Relaxed structures: P21 HfZrO4(001) [ferroelectric hafnia (100)] on Fm-3m BaS(100)

4 cells of HfZrO4(001) on 5 of BaS(100), with [010] along [01-3]; the film is strained by +0.2% and −0.2% in the plane and +0.2% along its normal. The learned potential PET-MAD placed the film on the substrate, for up to three pairs of terminations. DFT then relaxed up to 6 Å on each side of the interface, with the rest of the substrate held and the rest of the film rigid, and the same atoms of each slab alone.

The interface (30 Ba, 32 Hf, 128 O, 30 S and 32 Zr atoms), relaxed in r2SCAN+rVV10:
252
Lattice="4.517 9.034 0 -9.034 4.517 0 0 0 53.76" pbc="T T F"
Ba -2.255 2.259 7.401
S -9.032 4.519 7.407
S -4.515 4.519 7.407
S 0.002 4.519 7.407
Ba -6.772 6.776 7.401
Ba -2.255 6.776 7.401
Ba 2.262 6.776 7.401
S -4.515 9.036 7.407
S 0.002 9.036 7.407
Ba -2.255 11.293 7.401
S -2.257 2.264 10.533
Ba -9.03 4.521 10.541
Ba -4.513 4.521 10.541
Ba 0.004 4.521 10.541
S -6.774 6.781 10.533
S -2.257 6.781 10.533
S 2.26 6.781 10.533
Ba -4.513 9.038 10.541
Ba 0.004 9.038 10.541
S -2.257 11.298 10.533
S 0 0 13.75
Ba -2.259 2.259 13.75
S -4.517 4.517 13.75
S 0 4.517 13.75
Ba -6.775 6.776 13.75
Ba -2.259 6.776 13.75
Ba 2.259 6.776 13.75
S -4.517 9.034 13.75
S 0 9.034 13.75
Ba -2.258 11.293 13.75
Ba 0 0 16.944
S -2.259 2.259 16.944
Ba -4.517 4.517 16.944
Ba 0 4.517 16.944
S -6.775 6.776 16.944
S -2.259 6.776 16.944
S 2.259 6.776 16.944
Ba -4.517 9.034 16.944
Ba 0 9.034 16.944
S -2.258 11.293 16.944
Ba -6.776 6.786 20.043
S -0.036 9.046 20.049
Ba -2.258 2.261 20.121
Ba -2.265 6.747 20.126
Ba 2.262 6.764 20.132
S -8.982 4.545 20.209
S -4.597 4.528 20.206
S 0.042 4.472 20.189
S -4.531 9.008 20.192
Ba -2.285 11.292 20.179
S -2.34 2.235 23.136
S 2.216 6.731 23.165
S -2.245 6.766 23.156
Ba -0.005 8.956 23.197
Ba -4.389 4.456 23.465
Ba -0.099 4.609 23.514
Ba 4.209 8.964 23.549
Ba -4.394 9.123 23.527
S -2.254 11.278 23.517
S -6.386 7.062 24.791
O -7.751 4.52 25.594
O -0.059 8.738 25.809
O -4.534 10.878 25.796
O -5.119 3.361 25.873
O -1.949 4.303 25.888
O -1.269 0.819 26.035
O 1.104 5.428 25.97
O -3.426 8.073 26.011
Hf -2.612 11.761 26.052
Hf -5.004 7.142 26.771
Hf 2.893 5.919 26.873
Hf 1.541 9.278 26.867
Hf -3.576 3.746 27.002
Hf -1.707 8.372 27.001
Hf 0.482 1.084 27.065
Hf -0.425 4.851 27.08
O -1.903 10.323 27.439
O -3.956 5.65 27.506
O 0.332 3.078 27.587
O 2.352 7.682 27.652
O -1.099 6.578 27.941
O -5.717 8.627 27.885
O -3.213 1.935 27.954
O -7.837 3.921 28.113
O -6.664 6.254 28.193
O -0.007 8.799 28.424
O -2.063 4.216 28.512
O -4.804 10.796 28.484
O -0.814 0.951 28.74
O 1.164 5.412 28.681
O -3.048 7.958 28.704
O -5.054 3.489 28.751
Zr 1.662 3.457 29.284
Zr -0.63 10.532 29.32
Zr -2.848 5.927 29.384
Zr 3.954 8.017 29.41
Zr -6.394 4.726 29.617
Zr 0.418 7.09 29.642
Zr -1.813 2.502 29.693
Zr -4.159 9.318 29.677
O -4.687 5.994 30.174
O 2.087 8.16 30.245
O -2.455 10.523 30.163
O -0.123 3.567 30.269
O -3.624 2.002 30.695
O -1.358 6.532 30.691
O -5.938 8.758 30.67
O -8.181 4.24 30.755
O -7.026 6.466 30.906
O -2.514 4.274 30.983
O -0.271 8.796 30.977
O -4.766 11.012 31.009
O -1.279 1.419 31.449
O -5.796 3.678 31.449
O 0.98 5.936 31.449
O -3.537 8.195 31.449
Hf -0.739 4.763 31.971
Hf -5.255 7.021 31.971
Hf 1.52 9.28 31.971
Hf -2.997 11.538 31.971
Hf 0.557 1.292 32.307
Hf -3.96 3.55 32.307
Hf 2.816 5.809 32.307
Hf -1.701 8.067 32.307
O 0.465 3.367 32.831
O -4.052 5.626 32.831
O 2.723 7.884 32.831
O -1.794 10.143 32.831
O -3.297 1.805 33.355
O -7.814 4.064 33.355
O -1.039 6.322 33.355
O -5.556 8.581 33.355
O -2.173 4.069 33.528
O -6.69 6.327 33.528
O 0.086 8.586 33.528
O -4.431 10.844 33.528
O -0.622 1.115 34.07
O -5.139 3.374 34.07
O 1.636 5.632 34.07
O -2.881 7.891 34.07
Zr 1.676 3.548 34.601
Zr -2.841 5.807 34.601
Zr 3.934 8.065 34.601
Zr -0.583 10.324 34.601
Zr -1.858 2.492 34.933
Zr -6.375 4.75 34.933
Zr 0.401 7.009 34.933
Zr -4.116 9.267 34.933
O -0.164 3.716 35.464
O -4.681 5.975 35.464
O 2.095 8.233 35.464
O -2.422 10.492 35.464
O -3.648 1.985 36.006
O -8.165 4.244 36.006
O -1.39 6.503 36.006
O -5.907 8.761 36.006
O -2.527 4.247 36.179
O -7.044 6.506 36.179
O -0.269 8.764 36.179
O -4.786 11.023 36.179
O -1.278 1.419 36.704
O -5.795 3.677 36.704
O 0.981 5.936 36.704
O -3.536 8.194 36.704
Hf -0.737 4.762 37.227
Hf -5.254 7.021 37.227
Hf 1.521 9.279 37.227
Hf -2.996 11.538 37.227
Hf 0.558 1.291 37.562
Hf -3.959 3.55 37.562
Hf 2.817 5.808 37.562
Hf -1.7 8.067 37.562
O 0.466 3.367 38.086
O -4.051 5.625 38.086
O 2.724 7.884 38.086
O -1.792 10.142 38.086
O -3.296 1.805 38.61
O -7.813 4.063 38.61
O -1.038 6.322 38.61
O -5.555 8.58 38.61
O -2.172 4.068 38.783
O -6.689 6.327 38.783
O 0.087 8.585 38.783
O -4.43 10.844 38.783
O -0.621 1.115 39.325
O -5.138 3.373 39.325
O 1.637 5.632 39.325
O -2.88 7.89 39.325
Zr 1.677 3.548 39.857
Zr -2.84 5.806 39.857
Zr 3.935 8.065 39.857
Zr -0.582 10.323 39.857
Zr -1.857 2.491 40.188
Zr -6.374 4.75 40.188
Zr 0.402 7.008 40.188
Zr -4.115 9.267 40.188
O -0.163 3.716 40.719
O -4.68 5.974 40.719
O 2.096 8.233 40.719
O -2.421 10.491 40.719
O -3.633 1.992 41.204
O -8.15 4.25 41.204
O -1.375 6.509 41.204
O -5.892 8.767 41.204
O -2.509 4.247 41.519
O -7.026 6.506 41.519
O -0.251 8.765 41.519
O -4.768 11.023 41.519
O -1.271 1.353 41.932
O -5.788 3.611 41.932
O 0.988 5.87 41.932
O -3.53 8.128 41.932
Hf -0.709 4.785 42.507
Hf -5.226 7.044 42.507
Hf 1.549 9.302 42.507
Hf -2.968 11.561 42.507
Hf 0.536 1.318 42.822
Hf -3.981 3.576 42.822
Hf 2.794 5.835 42.822
Hf -1.723 8.093 42.822
O 0.289 3.297 43.428
O -4.228 5.556 43.428
O 2.548 7.814 43.428
O -1.969 10.073 43.428
O -3.355 1.856 43.754
O -7.872 4.115 43.754
O -1.097 6.373 43.754
O -5.614 8.632 43.754
O -2.263 4.125 44.275
O -6.78 6.383 44.275
O -0.004 8.642 44.275
O -4.521 10.9 44.275
O -0.841 0.99 44.548
O -5.358 3.248 44.548
O 1.418 5.507 44.548
O -3.099 7.765 44.548
Zr 1.672 3.632 45.249
Zr -2.845 5.89 45.249
Zr 3.93 8.149 45.249
Zr -0.586 10.407 45.249
Zr -1.812 2.488 45.4
Zr -6.329 4.747 45.4
Zr 0.447 7.005 45.4
Zr -4.07 9.264 45.4
O -0.043 3.183 46.183
O -4.56 5.441 46.183
O 2.215 7.7 46.183
O -2.302 9.958 46.183
O -3.444 1.882 46.36
O -7.961 4.141 46.36
O -1.186 6.4 46.36
O -5.703 8.658 46.36

The strained slab of P21 HfZrO4(001) [ferroelectric hafnia (100)] alone (32 Hf, 128 O and 32 Zr atoms), relaxed in r2SCAN+rVV10:
192
Lattice="4.517 9.034 0 -9.034 4.517 0 0 0 33.6" pbc="T T F"
O -2.377 4.114 6.533
O -6.882 6.381 6.533
O -0.106 8.639 6.533
O -4.635 10.89 6.533
O -1.199 0.899 6.738
O -5.729 3.156 6.741
O 1.047 5.415 6.741
O -3.458 7.674 6.738
Hf -0.735 4.72 7.46
Hf -5.239 6.985 7.459
Hf 1.537 9.243 7.459
Hf -2.994 11.495 7.461
Hf 0.519 1.365 7.644
Hf -4.012 3.621 7.645
Hf 2.764 5.88 7.645
Hf -1.74 8.141 7.644
O 0.212 3.235 8.33
O -4.305 5.494 8.33
O 2.471 7.752 8.33
O -2.046 10.01 8.329
O -3.401 1.841 8.565
O -7.917 4.099 8.565
O -1.142 6.357 8.565
O -5.659 8.617 8.565
O -2.268 4.114 9.111
O -6.788 6.372 9.112
O -0.012 8.63 9.112
O -4.526 10.89 9.111
O -0.787 1.045 9.465
O -5.301 3.304 9.468
O 1.475 5.563 9.468
O -3.045 7.82 9.465
Zr 1.643 3.569 10.068
Zr -2.874 5.828 10.067
Zr 3.901 8.087 10.067
Zr -0.616 10.344 10.068
Zr -1.84 2.517 10.357
Zr -6.357 4.776 10.358
Zr 0.419 7.035 10.358
Zr -4.098 9.293 10.357
O -0.176 3.663 10.947
O -4.693 5.921 10.947
O 2.083 8.18 10.947
O -2.434 10.438 10.947
O -3.633 1.985 11.38
O -8.15 4.244 11.38
O -1.375 6.502 11.38
O -5.891 8.76 11.38
O -2.527 4.263 11.686
O -7.044 6.521 11.686
O -0.269 8.78 11.686
O -4.786 11.038 11.686
O -1.283 1.426 12.164
O -5.8 3.684 12.164
O 0.975 5.943 12.164
O -3.542 8.201 12.164
Hf -0.743 4.769 12.686
Hf -5.26 7.028 12.686
Hf 1.515 9.286 12.686
Hf -3.002 11.545 12.686
Hf 0.553 1.298 13.022
Hf -3.964 3.557 13.022
Hf 2.811 5.815 13.022
Hf -1.706 8.074 13.022
O 0.46 3.374 13.546
O -4.057 5.632 13.546
O 2.719 7.891 13.546
O -1.798 10.149 13.546
O -3.302 1.812 14.07
O -7.819 4.07 14.07
O -1.043 6.329 14.07
O -5.56 8.587 14.07
O -2.177 4.075 14.243
O -6.694 6.334 14.243
O 0.081 8.592 14.243
O -4.436 10.851 14.243
O -0.627 1.122 14.785
O -5.144 3.381 14.785
O 1.632 5.639 14.785
O -2.885 7.897 14.785
Zr 1.671 3.555 15.316
Zr -2.846 5.813 15.316
Zr 3.93 8.072 15.316
Zr -0.587 10.33 15.316
Zr -1.862 2.498 15.648
Zr -6.379 4.757 15.648
Zr 0.396 7.015 15.648
Zr -4.121 9.274 15.648
O -0.168 3.723 16.179
O -4.685 5.981 16.179
O 2.09 8.24 16.179
O -2.427 10.498 16.179
O -3.653 1.992 16.721
O -8.17 4.251 16.721
O -1.394 6.509 16.721
O -5.911 8.768 16.721
O -2.532 4.254 16.894
O -7.049 6.512 16.894
O -0.273 8.771 16.894
O -4.79 11.029 16.894
O -1.282 1.425 17.419
O -5.799 3.684 17.419
O 0.976 5.942 17.419
O -3.541 8.201 17.419
Hf -0.742 4.769 17.942
Hf -5.259 7.027 17.942
Hf 1.517 9.286 17.942
Hf -3 11.544 17.942
Hf 0.554 1.298 18.277
Hf -3.963 3.556 18.277
Hf 2.812 5.815 18.277
Hf -1.705 8.073 18.277
O 0.462 3.373 18.801
O -4.056 5.632 18.801
O 2.72 7.89 18.801
O -1.797 10.149 18.801
O -3.301 1.811 19.325
O -7.818 4.07 19.325
O -1.042 6.328 19.325
O -5.559 8.587 19.325
O -2.176 4.075 19.498
O -6.693 6.333 19.498
O 0.082 8.592 19.498
O -4.435 10.85 19.498
O -0.626 1.122 20.04
O -5.143 3.38 20.04
O 1.633 5.638 20.04
O -2.884 7.897 20.04
Zr 1.672 3.554 20.572
Zr -2.845 5.813 20.572
Zr 3.931 8.071 20.572
Zr -0.586 10.33 20.572
Zr -1.861 2.498 20.903
Zr -6.378 4.756 20.903
Zr 0.397 7.015 20.903
Zr -4.12 9.273 20.903
O -0.167 3.722 21.435
O -4.684 5.981 21.435
O 2.091 8.239 21.435
O -2.426 10.498 21.435
O -3.638 1.998 21.919
O -8.155 4.257 21.919
O -1.379 6.515 21.919
O -5.896 8.774 21.919
O -2.514 4.254 22.234
O -7.031 6.513 22.234
O -0.255 8.771 22.234
O -4.772 11.03 22.234
O -1.276 1.36 22.647
O -5.793 3.618 22.647
O 0.983 5.877 22.647
O -3.534 8.135 22.647
Hf -0.714 4.792 23.222
Hf -5.231 7.051 23.222
Hf 1.545 9.309 23.222
Hf -2.972 11.568 23.222
Hf 0.531 1.325 23.537
Hf -3.986 3.583 23.537
Hf 2.79 5.842 23.537
Hf -1.727 8.1 23.537
O 0.285 3.304 24.143
O -4.232 5.562 24.143
O 2.543 7.821 24.143
O -1.974 10.079 24.143
O -3.36 1.863 24.469
O -7.876 4.121 24.469
O -1.101 6.38 24.469
O -5.618 8.638 24.469
O -2.267 4.132 24.99
O -6.784 6.39 24.99
O -0.009 8.649 24.99
O -4.526 10.907 24.99
O -0.845 0.996 25.263
O -5.362 3.255 25.263
O 1.413 5.513 25.263
O -3.104 7.772 25.263
Zr 1.667 3.638 25.964
Zr -2.849 5.897 25.964
Zr 3.926 8.155 25.964
Zr -0.591 10.414 25.964
Zr -1.816 2.495 26.115
Zr -6.333 4.753 26.115
Zr 0.442 7.012 26.115
Zr -4.075 9.27 26.115
O -0.048 3.189 26.898
O -4.565 5.448 26.898
O 2.211 7.706 26.898
O -2.306 9.965 26.898
O -3.449 1.889 27.075
O -7.966 4.148 27.075
O -1.19 6.406 27.075
O -5.707 8.665 27.075

The interface (30 Ba, 32 Hf, 128 O, 30 S and 32 Zr atoms), relaxed in r2SCAN+rVV10:
252
Lattice="4.517 9.034 0 -9.034 4.517 0 0 0 53.76" pbc="T T F"
Ba -2.255 2.259 7.349
Ba -6.772 6.776 7.349
Ba -2.255 6.776 7.349
Ba 2.262 6.776 7.349
Ba -2.255 11.293 7.349
S -9.032 4.519 7.355
S -4.515 4.519 7.355
S 0.002 4.519 7.355
S -4.515 9.036 7.355
S 0.002 9.036 7.355
S -2.257 2.264 10.48
Ba -9.03 4.521 10.489
Ba -4.513 4.521 10.489
Ba 0.004 4.521 10.489
S -6.774 6.781 10.48
S -2.257 6.781 10.48
S 2.26 6.781 10.48
Ba -4.513 9.038 10.489
Ba 0.004 9.038 10.489
S -2.257 11.298 10.48
S 0 0 13.697
Ba -2.259 2.259 13.697
S -4.517 4.517 13.697
S 0 4.517 13.697
Ba -6.775 6.776 13.697
Ba -2.259 6.776 13.697
Ba 2.259 6.776 13.697
S -4.517 9.034 13.697
S 0 9.034 13.697
Ba -2.258 11.293 13.697
Ba 0 0 16.891
S -2.259 2.259 16.891
Ba -4.517 4.517 16.891
Ba 0 4.517 16.891
S -6.775 6.776 16.891
S -2.259 6.776 16.891
S 2.259 6.776 16.891
Ba -4.517 9.034 16.891
Ba 0 9.034 16.891
S -2.258 11.293 16.891
Ba -6.759 6.774 19.997
Ba -2.251 2.247 20.136
S -9 4.544 20.09
S -4.522 4.526 20.072
Ba 2.241 6.725 20.068
Ba -2.22 6.781 20.073
S -4.528 8.989 20.113
S 0.054 9.05 20.127
Ba -2.232 11.254 20.091
S 0.007 4.426 20.169
S 2.261 6.6 23.063
S -2.358 6.812 23.072
S -2.099 11.368 23.165
Ba -4.454 4.5 23.284
Ba -4.563 13.304 23.254
Ba -4.346 9.146 23.437
Ba 0.051 8.974 23.466
S -2.132 2.223 23.578
Ba -0.141 4.631 23.577
S -6.956 6.168 24.528
O -5.712 8.625 25.815
O 0.57 10.328 25.809
O -4.021 12.568 25.776
O -4.609 4.711 25.911
O -1.302 5.83 25.86
O -2.614 9.472 25.912
O -0.265 3.088 25.986
O 1.664 7.534 26.03
Zr -2.078 2.153 26.319
Zr -6.755 4.35 26.43
Zr -7.428 7.676 26.754
Zr -3.058 5.386 26.935
Zr 0.16 6.582 26.974
Zr 3.415 7.754 27
Zr -4.196 8.946 27.028
Zr -0.974 10.033 27.007
O -1.263 0.718 27.408
O 1.265 5.055 27.535
O -1.345 11.939 27.536
O -3.342 7.254 27.613
O -2.55 3.541 27.781
O -7.042 5.859 27.757
O -0.484 8.216 28.028
O -4.961 10.546 28.041
O -1.418 5.86 28.449
O -5.911 8.125 28.392
O -3.895 12.771 28.4
O 0.567 10.446 28.474
O 0.107 2.909 28.723
O -4.459 5.141 28.716
O 2.03 7.37 28.721
O -2.57 9.592 28.684
Hf 0.125 0.954 29.282
Hf -4.398 3.169 29.306
Hf 2.4 5.323 29.341
Hf -2.122 7.584 29.374
Hf -1.063 4.246 29.64
Hf -5.598 6.534 29.639
Hf -3.443 11.18 29.65
Hf 1.078 8.884 29.673
O -1.681 0.941 30.149
O -6.199 3.185 30.186
O 0.585 5.415 30.211
O -3.943 7.655 30.235
O -2.901 3.768 30.613
O -7.417 6.022 30.61
O -0.687 8.323 30.684
O -5.197 10.574 30.673
O -6.301 8.293 30.932
O -1.777 6.039 30.954
O 0.49 10.568 30.991
O -4.037 12.827 30.97
O -0.569 3.253 31.436
O -5.086 5.511 31.436
O 1.69 7.77 31.436
O -2.827 10.028 31.436
Zr -2.26 2.034 31.967
Zr -6.777 4.292 31.967
Zr -0.001 6.551 31.967
Zr -4.518 8.809 31.967
Zr 1.274 3.09 32.298
Zr -3.243 5.348 32.298
Zr 3.532 7.607 32.298
Zr -0.985 9.865 32.298
O -1.022 0.663 32.83
O -5.539 2.921 32.83
O 1.237 5.18 32.83
O -3.28 7.438 32.83
O -2.574 3.612 33.372
O -7.091 5.871 33.372
O -0.316 8.129 33.372
O -4.833 10.388 33.372
O -1.437 5.866 33.544
O -5.954 8.125 33.544
O 0.821 10.383 33.544
O -3.696 12.642 33.544
O 0.067 2.91 34.07
O -4.45 5.168 34.07
O 2.326 7.427 34.07
O -2.191 9.686 34.07
Hf 0.159 0.831 34.592
Hf -4.358 3.09 34.592
Hf 2.418 5.348 34.592
Hf -2.099 7.607 34.592
Hf -1.136 4.302 34.928
Hf -5.653 6.561 34.928
Hf 1.122 8.819 34.928
Hf -3.395 11.078 34.928
O -1.679 0.957 35.452
O -6.196 3.215 35.452
O 0.579 5.474 35.452
O -3.938 7.732 35.452
O -2.93 3.785 35.976
O -7.447 6.044 35.976
O -0.671 8.302 35.976
O -5.188 10.561 35.976
O -1.794 6.043 36.149
O -6.311 8.301 36.149
O 0.465 10.56 36.149
O -4.052 12.818 36.149
O -0.57 3.253 36.691
O -5.087 5.512 36.691
O 1.689 7.77 36.691
O -2.828 10.029 36.691
Zr -2.261 2.034 37.222
Zr -6.778 4.293 37.222
Zr -0.002 6.551 37.222
Zr -4.519 8.809 37.222
Zr 1.273 3.09 37.554
Zr -3.244 5.349 37.554
Zr 3.531 7.607 37.554
Zr -0.986 9.866 37.554
O -1.023 0.663 38.085
O -5.54 2.922 38.085
O 1.236 5.18 38.085
O -3.281 7.439 38.085
O -2.575 3.613 38.627
O -7.092 5.871 38.627
O -0.317 8.13 38.627
O -4.833 10.388 38.627
O -1.438 5.867 38.8
O -5.955 8.125 38.8
O 0.82 10.384 38.8
O -3.697 12.642 38.8
O 0.066 2.911 39.325
O -4.451 5.169 39.325
O 2.325 7.428 39.325
O -2.192 9.686 39.325
Hf 0.158 0.832 39.848
Hf -4.359 3.09 39.848
Hf 2.417 5.349 39.848
Hf -2.1 7.607 39.848
Hf -1.137 4.303 40.184
Hf -5.654 6.561 40.184
Hf 1.121 8.82 40.184
Hf -3.396 11.078 40.184
O -1.68 0.957 40.707
O -6.197 3.216 40.707
O 0.578 5.474 40.707
O -3.939 7.733 40.707
O -2.917 3.791 41.182
O -7.434 6.049 41.182
O -0.659 8.308 41.182
O -5.176 10.566 41.182
O -1.774 6.037 41.488
O -6.29 8.296 41.488
O 0.485 10.555 41.488
O -4.032 12.813 41.488
O -0.567 3.186 41.921
O -5.084 5.444 41.921
O 1.691 7.703 41.921
O -2.826 9.961 41.921
Zr -2.236 2.05 42.512
Zr -6.753 4.308 42.512
Zr 0.022 6.567 42.512
Zr -4.494 8.825 42.512
Zr 1.25 3.101 42.802
Zr -3.267 5.36 42.802
Zr 3.508 7.618 42.802
Zr -1.009 9.877 42.802
O 1.063 5.09 43.417
O -3.454 7.349 43.417
O 3.321 9.607 43.417
O -1.196 11.866 43.417
O -2.661 3.647 43.759
O -7.178 5.906 43.759
O -0.402 8.164 43.759
O -4.919 10.423 43.759
O -1.535 5.899 44.305
O -6.052 8.157 44.305
O 0.724 10.416 44.305
O -3.793 12.674 44.305
O -0.174 2.77 44.547
O -4.691 5.029 44.547
O 2.085 7.287 44.547
O -2.432 9.546 44.547
Hf 0.12 0.9 45.231
Hf -4.397 3.159 45.231
Hf 2.378 5.418 45.231
Hf -2.138 7.676 45.231
Hf -1.113 4.266 45.412
Hf -5.63 6.524 45.412
Hf 1.146 8.783 45.412
Hf -3.371 11.041 45.412
O 0.66 4.952 46.15
O -3.857 7.211 46.15
O 2.919 9.469 46.15
O -1.598 11.728 46.15
O -2.758 3.661 46.342
O -7.275 5.92 46.342
O -0.5 8.178 46.342
O -5.017 10.437 46.342

The strained slab of P21 HfZrO4(001) [ferroelectric hafnia (100)] alone (32 Hf, 128 O and 32 Zr atoms), relaxed in r2SCAN+rVV10:
192
Lattice="4.517 9.034 0 -9.034 4.517 0 0 0 33.6" pbc="T T F"
O -3.199 1.736 6.546
O -5.457 8.514 6.546
O 0.179 2.835 6.6
O -1.575 5.752 6.559
O -2.079 9.611 6.599
O -3.833 12.526 6.559
O -5.075 5.123 6.707
O 1.701 7.379 6.707
Zr -1.523 2.355 7.515
Zr -6.757 4.238 7.51
Zr 0.019 6.496 7.511
Zr -7.087 7.829 7.476
Zr -3.781 9.131 7.514
Zr -0.311 10.087 7.476
Zr -3.318 5.442 7.606
Zr 3.458 7.699 7.607
O -5.551 2.801 8.239
O 1.223 5.058 8.239
O -1.057 0.573 8.257
O -3.316 7.35 8.256
O -2.578 3.761 8.621
O -7.071 5.991 8.593
O -0.295 8.25 8.593
O -4.836 10.537 8.622
O -1.332 5.969 9.147
O -3.59 12.744 9.147
O -5.906 8.196 9.183
O 0.87 10.455 9.183
O -0.259 2.809 9.371
O 2.248 7.403 9.45
O -2.516 9.585 9.37
O -4.527 5.145 9.45
Hf 0.194 0.889 10.034
Hf -4.31 3.14 10.041
Hf 2.465 5.398 10.041
Hf -2.065 7.665 10.034
Hf -1.086 4.348 10.382
Hf -5.579 6.589 10.387
Hf 1.197 8.847 10.387
Hf -3.344 11.123 10.382
O -1.602 0.873 10.949
O -6.116 3.146 10.923
O 0.659 5.404 10.923
O -3.86 7.649 10.948
O -2.862 3.798 11.375
O -7.386 6.067 11.356
O -0.61 8.326 11.356
O -5.121 10.573 11.375
O -1.712 6.051 11.678
O -6.227 8.31 11.688
O 0.549 10.569 11.688
O -3.97 12.827 11.678
O -0.507 3.254 12.156
O -5.024 5.513 12.156
O 1.751 7.771 12.156
O -2.766 10.03 12.156
Zr -2.198 2.035 12.687
Zr -6.715 4.294 12.687
Zr 0.06 6.552 12.687
Zr -4.457 8.811 12.687
Zr 1.335 3.091 13.018
Zr -3.182 5.35 13.018
Zr 3.594 7.608 13.018
Zr -0.923 9.867 13.018
O -0.961 0.664 13.55
O -5.478 2.923 13.55
O 1.298 5.181 13.55
O -3.219 7.44 13.55
O -2.513 3.614 14.092
O -7.03 5.872 14.092
O -0.254 8.131 14.092
O -4.771 10.389 14.092
O -1.376 5.868 14.264
O -5.893 8.126 14.264
O 0.883 10.385 14.264
O -3.634 12.643 14.264
O 0.129 2.912 14.79
O -4.388 5.17 14.79
O 2.387 7.429 14.79
O -2.13 9.687 14.79
Hf 0.221 0.833 15.312
Hf -4.296 3.091 15.312
Hf 2.479 5.35 15.312
Hf -2.038 7.609 15.312
Hf -1.075 4.304 15.648
Hf -5.592 6.562 15.648
Hf 1.183 8.821 15.648
Hf -3.333 11.079 15.648
O -1.618 0.958 16.172
O -6.135 3.217 16.172
O 0.641 5.475 16.172
O -3.876 7.734 16.172
O -2.869 3.787 16.696
O -7.386 6.045 16.696
O -0.61 8.304 16.696
O -5.127 10.562 16.696
O -1.732 6.045 16.869
O -6.249 8.303 16.869
O 0.526 10.562 16.869
O -3.991 12.82 16.869
O -0.509 3.255 17.411
O -5.026 5.513 17.411
O 1.75 7.772 17.411
O -2.767 10.03 17.411
Zr -2.199 2.036 17.943
Zr -6.716 4.294 17.943
Zr 0.059 6.553 17.943
Zr -4.458 8.811 17.943
Zr 1.334 3.092 18.274
Zr -3.183 5.35 18.274
Zr 3.593 7.609 18.274
Zr -0.924 9.867 18.274
O -0.962 0.665 18.805
O -5.479 2.923 18.805
O 1.297 5.182 18.805
O -3.22 7.44 18.805
O -2.514 3.614 19.348
O -7.031 5.873 19.348
O -0.255 8.131 19.348
O -4.772 10.39 19.348
O -1.377 5.868 19.52
O -5.894 8.127 19.52
O 0.882 10.385 19.52
O -3.635 12.644 19.52
O 0.128 2.912 20.045
O -4.389 5.171 20.045
O 2.386 7.429 20.045
O -2.131 9.688 20.045
Hf 0.22 0.834 20.568
Hf -4.297 3.092 20.568
Hf 2.478 5.351 20.568
Hf -2.039 7.609 20.568
Hf -1.076 4.304 20.904
Hf -5.593 6.563 20.904
Hf 1.182 8.821 20.904
Hf -3.334 11.08 20.904
O -1.619 0.959 21.427
O -6.136 3.217 21.427
O 0.64 5.476 21.427
O -3.877 7.734 21.427
O -2.856 3.792 21.902
O -7.373 6.051 21.902
O -0.597 8.309 21.902
O -5.114 10.568 21.902
O -1.712 6.039 22.208
O -6.229 8.298 22.208
O 0.546 10.556 22.208
O -3.971 12.815 22.208
O -0.506 3.187 22.642
O -5.023 5.446 22.642
O 1.752 7.704 22.642
O -2.764 9.963 22.642
Zr -2.175 2.051 23.233
Zr -6.692 4.31 23.233
Zr 0.084 6.568 23.233
Zr -4.433 8.827 23.233
Zr 1.311 3.103 23.522
Zr -3.206 5.361 23.522
Zr 3.569 7.62 23.522
Zr -0.947 9.878 23.522
O -1.135 0.575 24.137
O -5.652 2.833 24.137
O 1.124 5.092 24.137
O -3.393 7.35 24.137
O -2.6 3.649 24.479
O -7.117 5.907 24.479
O -0.341 8.166 24.479
O -4.858 10.425 24.479
O -1.473 5.9 25.025
O -5.99 8.159 25.025
O 0.785 10.417 25.025
O -3.732 12.676 25.025
O -0.112 2.772 25.267
O -4.629 5.03 25.267
O 2.146 7.289 25.267
O -2.371 9.547 25.267
Hf 0.181 0.902 25.951
Hf -4.336 3.161 25.951
Hf 2.44 5.419 25.951
Hf -2.077 7.678 25.951
Hf -1.051 4.267 26.133
Hf -5.568 6.526 26.133
Hf 1.207 8.784 26.133
Hf -3.31 11.043 26.133
O 0.722 4.954 26.871
O -3.795 7.212 26.871
O 2.98 9.471 26.871
O -1.537 11.729 26.871
O -2.697 3.663 27.062
O -7.214 5.921 27.062
O -0.439 8.18 27.062
O -4.955 10.438 27.062
